Relaxed surfaces of Ba3Sc4O9 (R-3m)

Miller indices refer to the conventional cell with roughly a = 5.8 Å, c = 24.0 Å. A slab's termination, or an adsorbate's site, needn't be the most stable one. Unless it was free, the lattice is the bulk crystal's, which may come from another functional.

A (01-12) slab (18 Ba, 54 O and 24 Sc atoms), relaxed in r2SCAN+rVV10:
96
Lattice="5.7695 0 0 0 17.1721 0 0 0 29.6155" pbc="T T F"
O 2.885 16.935 7.863
Ba 0 0.108 8.131
O 0 5.161 8.511
O 0 13.861 8.569
Ba 2.885 14.501 8.605
Ba 2.885 5.718 8.72
Sc 0 3.525 9.612
Sc 0 12.125 9.604
Sc 2.885 0.477 9.709
O 1.435 2.043 9.697
O 4.334 2.043 9.697
O 1.489 10.733 9.833
O 4.28 10.733 9.833
O 1.524 7.588 10.003
O 4.245 7.588 10.003
Sc 2.885 9.162 9.956
O 1.421 16.206 10.167
O 4.348 16.206 10.167
Sc 0 6.294 10.321
Sc 0 14.792 10.533
O 1.417 4.562 10.784
O 4.352 4.562 10.784
O 1.39 13.198 10.875
O 4.38 13.198 10.875
Sc 2.885 3.098 11.071
Sc 2.885 11.81 11.11
Ba 0 9.232 11.666
Ba 0 0.628 11.837
O 2.885 1.116 11.924
O 2.885 9.615 11.907
Ba 2.885 6.63 12.442
O 0 6.712 12.388
O 0 15.274 12.542
Ba 2.885 15.29 12.509
O 2.885 3.529 13.073
O 2.885 12.068 13.134
Ba 0 4.112 13.208
Ba 0 12.663 13.297
Sc 2.885 1.506 13.954
Sc 2.885 10.09 13.968
O 1.401 0.132 14.318
O 4.369 0.132 14.318
O 1.385 8.744 14.264
O 4.384 8.744 14.264
Sc 0 7.154 14.431
Sc 0 15.705 14.546
O 1.441 5.698 14.752
O 4.328 5.698 14.752
O 1.444 14.245 14.863
O 4.326 14.245 14.863
Sc 2.885 4.238 15.07
Sc 2.885 12.789 15.185
O 1.484 2.639 15.297
O 4.285 2.639 15.297
O 1.499 11.199 15.351
O 4.27 11.199 15.351
Sc 0 9.853 15.648
Sc 0 1.264 15.661
Ba 2.885 7.28 16.319
Ba 2.885 15.831 16.407
O 0 7.875 16.482
O 0 16.414 16.542
Ba 0 4.653 17.107
O 2.885 4.669 17.074
O 2.885 13.231 17.227
Ba 0 13.313 17.173
O 0 1.655 17.692
O 0 10.328 17.708
Ba 2.885 2.142 17.779
Ba 2.885 10.711 17.95
Sc 0 8.133 18.506
Sc 0 16.845 18.544
O 1.495 6.745 18.741
O 4.274 6.745 18.741
O 1.467 15.381 18.832
O 4.302 15.381 18.832
Sc 2.885 5.151 19.083
Sc 2.885 13.649 19.295
O 1.463 3.737 19.449
O 4.306 3.737 19.449
O 1.361 12.355 19.612
O 4.409 12.355 19.612
Sc 0 10.781 19.66
O 1.396 9.21 19.782
O 4.374 9.21 19.782
O 1.449 0.728 19.918
O 4.32 0.728 19.918
Sc 0 2.294 19.907
Sc 2.885 7.818 20.011
Sc 2.885 16.418 20.003
Ba 0 14.225 20.896
Ba 0 5.442 21.01
O 2.885 6.081 21.046
O 2.885 14.782 21.104
Ba 2.885 2.662 21.484
O 0 3.008 21.753

A (01-12) slab (9 Ba, 27 O and 12 Sc atoms), relaxed in r2SCAN+rVV10 with the first 16 atoms held:
48
Lattice="5.7695 0 0 0 8.5861 0 0 0 29.0478" pbc="T T F"
O 0 6.648 12.505
Ba 2.885 6.648 12.505
O 2.885 3.572 13.073
Ba 0 4.075 13.229
Sc 2.885 1.516 13.959
O 1.398 0.138 14.311
O 4.371 0.138 14.311
Sc 0 7.12 14.511
O 1.442 5.678 14.808
O 4.327 5.678 14.808
Sc 2.885 4.236 15.104
O 1.486 2.632 15.305
O 4.283 2.632 15.305
Sc 0 1.255 15.656
Ba 2.885 7.282 16.386
O 0 7.785 16.543
O 2.885 8.352 7.851
Ba 0 0.114 8.114
O 0 5.284 8.526
Ba 2.885 5.914 8.577
Sc 0 3.543 9.559
Sc 2.885 0.489 9.694
O 1.424 2.043 9.657
O 4.345 2.043 9.657
O 1.423 7.602 10.15
O 4.346 7.602 10.15
Sc 0 6.196 10.496
O 1.385 4.529 10.807
O 4.384 4.529 10.807
Sc 2.885 3.126 11.062
Ba 0 0.626 11.805
O 2.885 1.146 11.91
Ba 0 4.71 17.127
O 2.885 4.646 17.171
O 0 1.72 17.674
Ba 2.885 2.15 17.911
Sc 0 8.132 18.529
O 1.473 6.707 18.816
O 4.297 6.707 18.816
Sc 2.885 5.07 19.257
Sc 0 2.204 19.632
O 1.365 3.745 19.578
O 4.405 3.745 19.578
O 1.392 0.631 19.753
O 4.378 0.631 19.753
Sc 2.885 7.836 20.003
Ba 0 5.59 20.887
O 2.885 6.185 21.087

A (10-17) slab (12 Ba, 36 O and 16 Sc atoms), relaxed in r2SCAN+rVV10:
64
Lattice="5.7695 0 0 -2.8847 14.0906 0 0 0 27.0246" pbc="T T F"
Ba 3.35 9.713 7.924
O 1.97 11.814 8.247
O -1.176 7.116 8.345
O 2.839 4.031 8.805
O 2.031 8.094 9.032
O -0.137 14.028 9.082
Sc 2.939 6.226 9.186
Sc 2.833 2.037 9.324
Sc 0.375 11.932 9.305
Ba -0.109 4.188 9.356
O -0.353 10.012 9.531
Sc 0.141 7.912 9.618
Ba -2.78 13.758 9.592
O 1.089 6.091 10.338
O 4.341 1.952 10.525
O 1.399 2.049 10.632
O 3.979 6.086 10.82
O 1.307 11.969 11.076
O -1.386 12.043 11.155
O -0.052 8.323 11.712
Sc -0.144 10.421 11.806
Ba 2.831 0.163 11.981
Sc -0.093 2.107 12.144
O -0.139 4.088 12.108
Sc -0.117 6.149 12.08
Ba 2.778 8.134 12.113
Ba 2.777 4.142 12.216
O 2.815 14.048 12.429
Sc 2.828 11.953 12.472
O -1.608 10.394 13.262
O 1.336 10.483 13.307
O 1.473 6.168 13.357
O 4.221 1.92 13.717
O 4.358 6.234 13.667
O 1.276 2.008 13.762
Sc -0.057 0.45 14.552
O 2.815 12.445 14.596
Ba -0.108 8.261 14.809
Ba -0.107 4.269 14.912
Sc 2.768 6.253 14.945
O 2.746 8.314 14.917
Sc 2.792 10.296 14.881
Ba -0.054 12.239 15.043
Sc 2.74 1.981 15.219
O 2.833 4.079 15.313
O 1.499 0.359 15.869
O 4.192 0.433 15.948
O 1.094 6.317 16.205
O -1.485 10.354 16.393
O 1.457 10.451 16.5
O 3.974 6.311 16.686
Sc 3.026 4.49 17.406
Ba 2.99 12.735 17.433
O 2.532 2.39 17.494
Sc 3.259 0.471 17.719
Ba 2.775 8.215 17.669
Sc -0.051 10.365 17.701
Sc 0.055 6.176 17.839
O -0.137 12.465 17.943
O -0.854 4.308 17.992
O -0.046 8.371 18.219
O 1.708 5.287 18.679
O 4.855 0.588 18.777
Ba 0.465 2.69 19.1

A (01-15) slab (9 Ba, 27 O and 12 Sc atoms), relaxed in r2SCAN+rVV10:
48
Lattice="5.7695 0 0 2.8847 11.4879 0 0 0 26.1257" pbc="T T F"
O 5.182 1.918 7.947
Sc 5.8 3.666 8.326
O 4.642 5.252 8.572
O 1.717 4.583 8.943
O 3.016 8.213 8.907
Sc 2.948 6.209 9.136
Ba 5.68 8.761 9.13
Ba 5.747 0.02 9.538
O 5.515 11.416 9.499
Ba 3.085 2.396 9.592
O 5.509 3.263 10.358
Sc 5.715 5.369 10.535
O 7.068 6.827 10.56
O 4.053 6.49 10.863
Sc 2.78 8.281 11.064
O 7.216 9.795 11.163
O 4.331 9.57 11.36
Sc 5.687 11.123 11.509
O 4.132 1.287 11.974
O 1.346 1.182 12.078
Sc 5.655 2.62 12.36
O 5.834 4.83 12.485
Ba 2.793 5.117 12.765
O 2.629 7.866 13.063
Ba 5.665 7.866 13.063
Ba 2.793 10.615 13.361
O 5.834 10.902 13.641
Sc 2.77 1.624 13.766
O 4.231 3.062 14.048
O 1.247 2.957 14.152
Sc 5.687 4.609 14.617
O 4.331 6.162 14.765
O 7.216 5.937 14.962
Sc 2.78 7.451 15.061
O 4.053 9.242 15.263
O 7.068 8.905 15.566
Sc 5.715 10.363 15.591
O 2.624 0.981 15.768
Ba 5.97 1.848 16.533
Ba 2.862 4.224 16.587
O 5.515 4.316 16.627
Ba 5.68 6.971 16.995
Sc 2.948 9.523 16.989
O 3.016 7.519 17.219
O 7.487 11.149 17.183
O 4.642 10.48 17.554
Sc 2.915 0.578 17.8
O 2.298 2.326 18.179

A (02-27) slab (18 Ba, 54 O and 24 Sc atoms), relaxed in r2SCAN+rVV10:
96
Lattice="5.7695 0 0 2.8847 19.6576 0 0 0 26.3177" pbc="T T F"
O 2.885 16.236 7.874
O 2.885 0.299 7.961
Ba 2.885 2.684 8.092
O 5.769 3.34 8.211
Sc 5.769 5.488 8.202
O 1.521 6.659 8.185
O 4.248 6.659 8.185
Sc 2.885 8.277 8.163
O 1.437 9.776 8.212
O 4.333 9.776 8.212
Sc 5.769 11.166 8.228
Ba 5.769 16.771 8.156
Ba 5.769 0.215 8.299
O 4.371 12.911 8.479
O 7.168 12.911 8.479
Sc 2.885 14.287 8.515
Ba 2.885 11.024 9.934
Sc 5.769 13.607 9.889
O 4.311 18.249 9.894
O 7.228 18.249 9.894
Sc 2.885 0.016 10.039
O 4.306 15.152 9.966
O 7.233 15.152 9.966
Sc 2.885 16.73 9.969
Ba 5.769 8.365 10.063
O 1.491 1.663 10.199
O 4.278 1.663 10.199
O 5.769 5.208 10.17
O 2.885 8.313 10.191
Ba 2.885 5.687 10.313
O 5.769 11.378 10.275
Sc 5.769 3.09 10.368
O 5.769 13.512 11.941
Sc 2.885 2.357 11.981
O 1.36 3.676 12.008
O 4.409 3.676 12.008
Ba 5.769 16.561 12.025
O 2.885 16.823 12.03
Ba 2.885 19.365 12.029
O 2.885 0.219 12.224
Sc 5.769 5.401 12.24
Sc 2.885 8.361 12.236
Ba 2.885 13.965 12.234
O 1.459 6.82 12.305
O 4.311 6.82 12.305
Sc 5.769 11.339 12.349
O 1.478 9.918 12.432
O 4.292 9.918 12.432
O 4.362 12.16 13.886
O 7.177 12.16 13.886
Sc 2.885 10.739 13.968
O 4.344 15.258 14.012
O 7.195 15.258 14.012
O 2.885 2.201 14.094
Ba 5.769 8.113 14.084
Sc 5.769 13.717 14.081
Sc 2.885 16.677 14.078
Sc 2.885 0.063 14.337
Ba 5.769 2.713 14.289
O 5.769 5.255 14.287
Ba 2.885 5.517 14.293
O 4.245 18.402 14.309
O 7.294 18.402 14.309
O 2.885 8.566 14.377
Sc 2.885 18.988 15.949
O 2.885 10.7 16.042
Ba 5.769 16.391 16.005
O 1.491 0.758 16.118
O 4.278 0.758 16.118
O 5.769 13.765 16.127
O 2.885 16.871 16.148
Sc 2.885 2.405 16.279
Sc 5.769 5.348 16.349
Ba 2.885 13.713 16.254
O 1.426 3.829 16.424
O 4.343 3.829 16.424
O 1.421 6.926 16.352
O 4.348 6.926 16.352
Sc 2.885 8.471 16.428
Ba 5.769 11.054 16.384
Sc 5.769 7.791 17.802
O 1.487 9.167 17.839
O 4.283 9.167 17.839
Ba 5.769 2.206 18.018
Sc 2.885 10.912 18.089
O 4.321 12.302 18.106
O 7.218 12.302 18.106
O 4.406 15.419 18.133
O 7.133 15.419 18.133
Sc 2.885 16.59 18.116
O 2.885 18.738 18.106
Ba 2.885 5.307 18.162
Sc 5.769 13.802 18.155
Ba 5.769 19.394 18.226
O 2.885 2.121 18.357
O 5.769 5.842 18.444

A (0001) slab (6 Ba, 18 O and 8 Sc atoms), relaxed in r2SCAN+rVV10:
32
Lattice="5.7695 0 0 -2.8847 4.9965 0 0 0 31.2093" pbc="T T F"
Sc 0 0 8.282
O 1.448 0.836 9.104
O 4.321 0.836 9.104
O 2.885 3.324 9.104
Ba 0 3.331 9.55
Sc 2.885 1.666 10.372
O 2.885 0.004 11.647
O 1.446 2.496 11.647
O 4.323 2.496 11.647
Ba 0 0 11.808
Sc 0 3.331 12.837
Ba 2.885 1.666 13.725
O 0 1.712 14.262
O -1.402 4.14 14.262
O 1.402 4.14 14.262
Sc 0 0 15.42
Sc 0 3.331 15.789
O 0 1.619 16.948
O -1.483 4.187 16.948
O 1.483 4.187 16.948
Ba 2.885 1.666 17.485
Sc 0 0 18.372
Ba 0 3.331 19.401
O 1.446 0.835 19.562
O 4.323 0.835 19.562
O 2.885 3.327 19.562
Sc 2.885 1.666 20.837
Ba 0 0 21.659
O 2.885 0.007 22.106
O 1.448 2.495 22.106
O 4.321 2.495 22.106
Sc 0 3.331 22.927

A (01-12) slab (30 Ba, 90 O and 40 Sc atoms), relaxed in r2SCAN+rVV10 with the first 60 atoms held:
160
Lattice="5.7695 0 0 0 17.1721 0 0 0 38.8258" pbc="T T F"
Sc 2.885 4.236 15.104
Sc 2.885 12.822 15.104
O 1.486 2.632 15.305
O 4.283 2.632 15.305
O 1.486 11.218 15.305
O 4.283 11.218 15.305
Sc 0 1.255 15.656
Sc 0 9.841 15.656
Ba 2.885 7.282 16.386
Ba 2.885 15.868 16.386
O 0 7.785 16.543
O 0 16.371 16.543
Ba 0 4.709 17.11
O 2.885 4.709 17.11
Ba 0 13.295 17.11
O 2.885 13.295 17.11
O 0 1.634 17.678
O 0 10.22 17.678
Ba 2.885 2.136 17.834
Ba 2.885 10.722 17.834
Sc 0 8.164 18.564
Sc 0 16.75 18.564
O 1.486 6.786 18.916
O 4.283 6.786 18.916
O 1.486 15.372 18.916
O 4.283 15.372 18.916
Sc 2.885 5.182 19.116
Sc 2.885 13.768 19.116
O 1.442 3.74 19.413
O 4.327 3.74 19.413
O 1.442 12.326 19.413
O 4.327 12.326 19.413
Sc 0 2.298 19.709
Sc 0 10.884 19.709
O 1.398 0.694 19.91
O 4.371 0.694 19.91
O 1.398 9.28 19.91
O 4.371 9.28 19.91
Sc 2.885 7.903 20.262
Sc 2.885 16.489 20.262
Ba 0 5.344 20.992
Ba 0 13.93 20.992
O 2.885 5.847 21.148
O 2.885 14.433 21.148
O 0 2.771 21.716
Ba 2.885 2.771 21.716
O 0 11.357 21.716
Ba 2.885 11.357 21.716
O 2.885 8.281 22.283
O 2.885 16.867 22.283
Ba 0 0.198 22.439
Ba 0 8.784 22.439
Sc 2.885 6.225 23.17
Sc 2.885 14.811 23.17
O 1.398 4.848 23.521
O 4.371 4.848 23.521
O 1.398 13.434 23.521
O 4.371 13.434 23.521
Sc 0 3.244 23.722
Sc 0 11.83 23.722
O 2.885 16.966 7.832
Ba 0 0.143 8.107
O 0 5.172 8.527
O 0 13.857 8.541
Ba 2.885 14.521 8.575
Ba 2.885 5.721 8.74
Sc 0 3.535 9.62
Sc 0 12.128 9.594
Sc 2.885 0.497 9.681
O 1.437 2.057 9.689
O 4.333 2.057 9.689
O 1.486 10.729 9.853
O 4.284 10.729 9.853
O 1.522 7.586 10.021
O 4.247 7.586 10.021
Sc 2.885 9.15 9.981
O 1.42 16.224 10.129
O 4.349 16.224 10.129
Sc 0 6.293 10.347
Sc 0 14.807 10.496
O 1.416 4.564 10.801
O 4.354 4.564 10.801
O 1.393 13.216 10.841
O 4.377 13.216 10.841
Sc 2.885 3.105 11.084
Sc 2.885 11.824 11.085
Ba 0 9.228 11.685
Ba 0 0.642 11.815
O 2.885 1.123 11.919
O 2.885 9.579 11.93
O 0 6.715 12.416
Ba 2.885 6.626 12.481
O 0 15.301 12.501
Ba 2.885 15.321 12.475
O 2.885 3.535 13.089
O 2.885 12.059 13.095
Ba 0 4.11 13.228
Ba 0 12.67 13.255
Sc 2.885 1.52 13.957
Sc 2.885 10.083 13.974
O 1.399 0.14 14.315
O 4.371 0.14 14.315
O 1.395 8.726 14.323
O 4.374 8.726 14.323
Sc 0 7.142 14.473
Sc 0 15.711 14.511
O 1.444 5.688 14.778
O 4.326 5.688 14.778
O 1.447 14.266 14.795
O 4.323 14.266 14.795
O 1.438 1.8 24.031
O 4.332 1.8 24.031
O 1.441 10.378 24.048
O 4.328 10.378 24.048
Sc 2.885 0.355 24.315
Sc 2.885 8.924 24.353
O 1.489 7.34 24.502
O 4.28 7.34 24.502
O 1.486 15.926 24.511
O 4.284 15.926 24.511
Sc 0 5.983 24.852
Sc 0 14.546 24.868
Ba 2.885 3.396 25.571
Ba 2.885 11.956 25.597
O 0 4.007 25.731
O 0 12.531 25.737
O 2.885 0.765 26.325
Ba 0 9.44 26.344
Ba 0 0.745 26.351
O 2.885 9.351 26.409
O 0 6.487 26.895
O 0 14.943 26.907
Ba 2.885 15.424 27.011
Ba 2.885 6.838 27.141
Sc 0 4.242 27.741
Sc 0 12.961 27.742
O 1.492 2.85 27.984
O 4.277 2.85 27.984
O 1.469 11.502 28.025
O 4.3 11.502 28.025
Sc 2.885 1.259 28.33
Sc 2.885 9.773 28.479
O 1.465 17.014 28.697
O 4.305 17.014 28.697
Sc 0 6.916 28.845
O 1.362 8.48 28.805
O 4.407 8.48 28.805
O 1.399 5.337 28.973
O 4.37 5.337 28.973
O 1.448 14.009 29.137
O 4.321 14.009 29.137
Sc 0 15.57 29.145
Sc 2.885 3.938 29.232
Sc 2.885 12.531 29.206
Ba 0 10.345 30.086
Ba 0 1.545 30.251
O 2.885 2.209 30.285
O 2.885 10.894 30.299
Ba 2.885 15.923 30.719
O 0 16.273 30.994

A (01-12) slab (15 Ba, 45 O and 20 Sc atoms), relaxed in r2SCAN+rVV10 with the first 31 atoms held:
80
Lattice="5.7695 0 0 0 8.5861 0 0 0 38.2582" pbc="T T F"
O 1.442 5.678 14.808
O 4.327 5.678 14.808
Sc 2.885 4.236 15.104
O 1.486 2.632 15.305
O 4.283 2.632 15.305
Sc 0 1.255 15.656
Ba 2.885 7.282 16.386
O 0 7.785 16.543
Ba 0 4.709 17.11
O 2.885 4.709 17.11
O 0 1.634 17.678
Ba 2.885 2.136 17.834
Sc 0 8.164 18.564
O 1.486 6.786 18.916
O 4.283 6.786 18.916
Sc 2.885 5.182 19.116
O 1.442 3.74 19.413
O 4.327 3.74 19.413
Sc 0 2.298 19.709
O 1.398 0.694 19.91
O 4.371 0.694 19.91
Sc 2.885 7.903 20.262
Ba 0 5.344 20.992
O 2.885 5.847 21.148
O 0 2.771 21.716
Ba 2.885 2.771 21.716
O 2.885 8.281 22.283
Ba 0 0.198 22.439
Sc 2.885 6.225 23.17
O 1.398 4.848 23.521
O 4.371 4.848 23.521
O 2.885 8.356 7.843
Ba 0 0.129 8.11
O 0 5.279 8.532
Ba 2.885 5.919 8.574
Sc 0 3.547 9.569
Sc 2.885 0.494 9.686
O 1.425 2.049 9.655
O 4.344 2.049 9.655
O 1.424 7.605 10.142
O 4.346 7.605 10.142
Sc 0 6.198 10.501
O 1.386 4.533 10.822
O 4.383 4.533 10.822
Sc 2.885 3.126 11.064
Ba 0 0.633 11.803
O 2.885 1.131 11.897
O 0 6.676 12.499
Ba 2.885 6.685 12.481
O 2.885 3.529 13.086
Ba 0 4.073 13.262
Sc 2.885 1.518 13.942
O 1.396 0.14 14.301
O 4.373 0.14 14.301
Sc 0 7.122 14.513
Sc 0 3.246 23.72
O 1.44 1.797 24.054
O 4.33 1.797 24.054
Sc 2.885 0.338 24.352
O 1.485 7.341 24.491
O 4.284 7.341 24.491
Sc 0 5.98 24.841
Ba 2.885 3.363 25.605
O 0 3.995 25.724
Ba 0 0.804 26.342
O 2.885 0.733 26.4
O 0 6.476 26.88
Ba 2.885 6.831 27.128
Sc 0 4.256 27.719
O 1.469 2.819 28.007
O 4.3 2.819 28.007
Sc 2.885 1.174 28.478
Sc 0 6.912 28.841
O 1.366 8.447 28.809
O 4.404 8.447 28.809
O 1.391 5.329 28.945
O 4.378 5.329 28.945
Sc 2.885 3.949 29.192
Ba 0 1.717 30.092
O 2.885 2.309 30.289

A (11-26) slab (15 Ba, 45 O and 20 Sc atoms), relaxed in r2SCAN+rVV10 with the first 28 atoms held:
80
Lattice="9.993 0 0 3.331 9.7934 0 0 0 27.5873" pbc="T T F"
O 7.469 4.285 11.802
O 2.473 4.233 11.873
Sc 1.666 2.277 12.178
O 4.946 7.278 12.253
O 0.833 0.447 12.628
O 5.829 0.447 12.628
Ba 9.993 7.701 12.562
Ba 4.997 2.986 12.694
O 10.044 3.409 13.003
Sc 3.331 8.409 13.078
O 2.524 6.454 13.383
O 7.52 6.402 13.454
Sc 8.328 4.325 13.671
Ba 6.662 9.39 13.794
O 11.659 9.39 13.794
Sc 1.666 4.662 13.917
O 2.473 2.585 14.133
O 7.469 2.533 14.204
Sc 6.662 0.578 14.509
O 9.942 5.578 14.584
Ba 4.997 6.001 14.893
Ba 9.993 1.286 15.025
O 4.164 8.541 14.959
O 9.16 8.541 14.959
O 5.047 1.71 15.334
Sc 8.328 6.71 15.409
O 7.52 4.754 15.714
O 2.524 4.702 15.785
O 1.206 2.961 7.622
Ba 6.629 0.796 7.936
O 10.007 7.685 8.006
Ba 10.004 5.141 8.134
Sc 9.89 1.894 8.544
O 12.484 9.758 8.546
O 8.23 3.013 8.724
O 7.643 9.671 8.81
Sc 8.408 7.888 9.234
Ba 3.101 3.278 9.334
Sc 11.629 8.063 9.322
O 2.156 6.043 9.504
O 7.689 5.98 9.535
Sc 6.869 4.072 9.92
O 5.839 2.225 10.077
O 9.995 8.995 10.207
Ba 5.039 9.245 10.218
O 0.812 1.979 10.269
O 5.09 5.106 10.592
Sc 4.994 0.436 10.768
O 12.608 8.147 11.12
O 7.491 8.223 11.147
Sc 3.27 6.036 11.279
O 3.342 1.365 11.428
Ba 8.393 1.375 11.605
Sc 6.665 6.398 11.597
Sc 3.329 2.71 15.995
Ba 11.78 7.634 16.008
O 6.697 7.672 16.14
Sc 6.666 2.928 16.222
O 2.465 0.822 16.419
O 7.446 0.836 16.431
O 4.964 3.974 16.844
Sc 5.019 8.623 16.814
O 4.112 6.851 17.265
Ba 8.235 9.589 17.338
Ba 10.082 4.217 17.45
O 3.35 9.757 17.468
O 9.074 6.864 17.622
O 2.493 3.037 17.941
O 7.656 3.008 17.958
Sc 3.425 4.938 17.986
Sc 8.419 1.053 18.241
Ba 6.614 5.49 18.295
Sc 1.63 1.217 18.351
O 11.66 6.105 18.682
O 5.75 9.168 18.801
O 9.991 2.04 19.047
Sc 10.251 7.298 19.079
O 10.814 9.117 19.066
O 4.477 5.444 19.553
Ba 3.724 7.789 19.693

A (10-14) slab (18 Ba, 54 O and 24 Sc atoms), relaxed in r2SCAN+rVV10 with the first 36 atoms held:
96
Lattice="10.3444 0 0 0 11.5389 0 0 0 27.2671" pbc="T T F"
O 3.218 0 11.722
Ba 3.218 2.885 11.722
O 3.218 5.769 11.722
Ba 3.218 8.654 11.722
Sc 5.219 0 12.215
Sc 5.219 5.769 12.215
O 7.33 0 12.548
O 7.33 5.769 12.548
O 0.665 1.398 12.75
O 0.665 4.371 12.75
O 0.665 7.168 12.75
O 0.665 10.141 12.75
Ba 6.962 2.885 12.924
Ba 6.962 8.654 12.924
Sc 9.303 0 13.131
Sc 9.303 5.769 13.131
O 4.827 1.442 13.634
O 4.827 4.327 13.634
O 4.827 7.212 13.634
O 4.827 10.097 13.634
Sc 0.351 2.885 14.136
Sc 0.351 8.654 14.136
Ba 2.691 0 14.343
Ba 2.691 5.769 14.343
O 8.989 1.486 14.517
O 8.989 4.283 14.517
O 8.989 7.256 14.517
O 8.989 10.052 14.517
O 2.323 2.885 14.719
O 2.323 8.654 14.719
Sc 4.434 2.885 15.053
Sc 4.434 8.654 15.053
Ba 6.436 0 15.545
O 6.436 2.885 15.545
Ba 6.436 5.769 15.545
O 6.436 8.654 15.545
O 0.693 9.026 7.321
Ba 9.958 11.093 8.215
Sc 2.338 2.936 8.412
O 4.251 2.803 8.454
Sc 2.208 8.721 8.49
O 4.276 8.708 8.5
Ba 9.479 7.412 8.617
O 7.137 0.912 8.802
O 7.04 6.707 8.817
Ba 4.118 5.854 9.116
Ba 4.118 11.504 9.089
O 1.556 1.417 9.233
O 8.008 9.515 9.312
Sc 6.19 2.639 9.399
Sc 6.144 8.506 9.403
O 1.777 4.275 9.629
O 1.725 7.186 9.623
O 7.887 3.654 9.673
O 1.772 10.185 9.703
Sc 7.508 11.26 10.329
Sc 7.444 5.473 10.369
Ba 10.009 2.901 10.597
O 5.597 4.442 10.627
O 5.719 10.197 10.645
O 9.507 0.159 10.803
O 9.478 5.765 10.81
O 5.544 1.554 10.892
O 5.553 7.357 10.906
Sc 1.217 5.908 11.175
Sc 1.205 11.382 11.242
Sc 8.45 8.488 16.015
Sc 8.436 3.025 16.1
O 4.106 4.47 16.363
O 4.114 10.216 16.371
O 0.174 2.882 16.457
O 0.143 8.814 16.467
O 4.055 1.559 16.637
O 3.935 7.315 16.626
Ba 9.984 0.009 16.68
Sc 2.208 2.588 16.897
Sc 2.143 8.372 16.939
O 1.765 0.767 17.586
O 7.874 1.393 17.635
O 7.928 4.304 17.645
O 7.88 7.303 17.566
Sc 3.51 5.623 17.864
Sc 3.463 11.293 17.866
O 1.646 6.63 17.956
O 8.102 10.078 18.071
Ba 5.53 2.972 18.152
Ba 5.539 8.624 18.178
O 2.614 3.822 18.449
O 2.516 9.568 18.461
Ba 0.177 4.534 18.651
O 5.377 5.823 18.769
Sc 7.444 5.839 18.778
O 5.398 11.462 18.815
Sc 7.31 0.064 18.867
Ba 10.032 8.216 19.054
O 8.958 6.143 19.948

A (11-26) slab (15 Ba, 45 O and 20 Sc atoms), relaxed in r2SCAN+rVV10 with the first 30 atoms held:
80
Lattice="9.993 0 0 3.331 9.7934 0 0 0 27.1464" pbc="T T F"
O 7.469 2.533 11.432
Sc 6.662 0.578 11.737
O 9.942 5.578 11.812
Ba 4.997 6.001 12.121
O 4.164 8.541 12.187
O 9.16 8.541 12.187
Ba 9.993 1.286 12.253
O 5.047 1.71 12.562
Sc 8.328 6.71 12.637
O 7.52 4.754 12.942
O 2.524 4.702 13.014
Sc 3.331 2.625 13.23
O 6.662 7.691 13.353
Ba 11.659 7.691 13.353
Sc 6.662 2.963 13.476
O 7.469 0.886 13.692
O 2.473 0.834 13.763
O 4.946 3.879 14.143
Sc 4.997 8.672 14.068
Ba 9.993 4.302 14.452
O 4.164 6.841 14.518
O 9.16 6.841 14.518
Ba 8.328 9.38 14.584
O 0.051 0.01 14.893
Sc 3.331 5.01 14.969
O 7.52 3.003 15.345
O 2.524 3.055 15.273
Sc 8.328 0.926 15.561
Ba 6.662 5.991 15.684
O 11.659 5.991 15.684
Sc 4.639 0.012 8.067
O 5.038 5.219 8.14
O 7.691 7.941 8.282
O 12.401 7.81 8.482
O 3.358 1.305 8.612
Sc 3.397 6.085 8.814
Sc 6.589 6.251 8.907
Ba 8.425 1.639 8.984
O 7.434 4.278 9.146
O 2.536 4.253 9.262
O 5.993 0.499 9.378
Sc 1.793 2.326 9.523
Ba 5.057 3.115 9.657
O 4.98 7.289 9.74
Ba 10.097 7.523 9.724
O 0.726 0.604 9.769
Sc 3.342 8.506 10.183
O 10.065 3.331 10.276
O 7.496 6.416 10.755
O 2.553 6.479 10.792
Sc 8.342 4.368 10.912
O 11.635 9.466 10.972
Ba 6.552 9.269 11.083
Sc 1.672 4.695 11.173
O 2.483 2.503 11.363
Sc 1.663 1.252 15.81
O 10.686 8.941 16.007
O 5.827 8.972 15.987
Sc 9.968 6.925 16.346
O 9.921 2.167 16.488
O 9.162 5.122 16.851
O 4.177 5.345 16.884
Ba 3.286 7.815 16.861
O 8.272 7.92 17.11
Sc 8.267 3.33 17.363
O 7.664 1.218 17.741
O 2.299 1.145 17.783
Ba 4.788 2.475 17.794
Ba 1.72 4.268 17.885
Sc 6.636 9.007 17.861
Sc 9.905 9.229 17.951
O 6.702 4.479 18.171
O 10.725 7.429 18.374
O 4.914 0.158 18.739
Sc 5.048 5.502 18.653
O 5.531 7.515 18.677
Ba 10.038 1.221 19.064
O 9.441 3.512 19.086
Ba 8.595 6.03 19.242
O 3.815 4.242 19.396
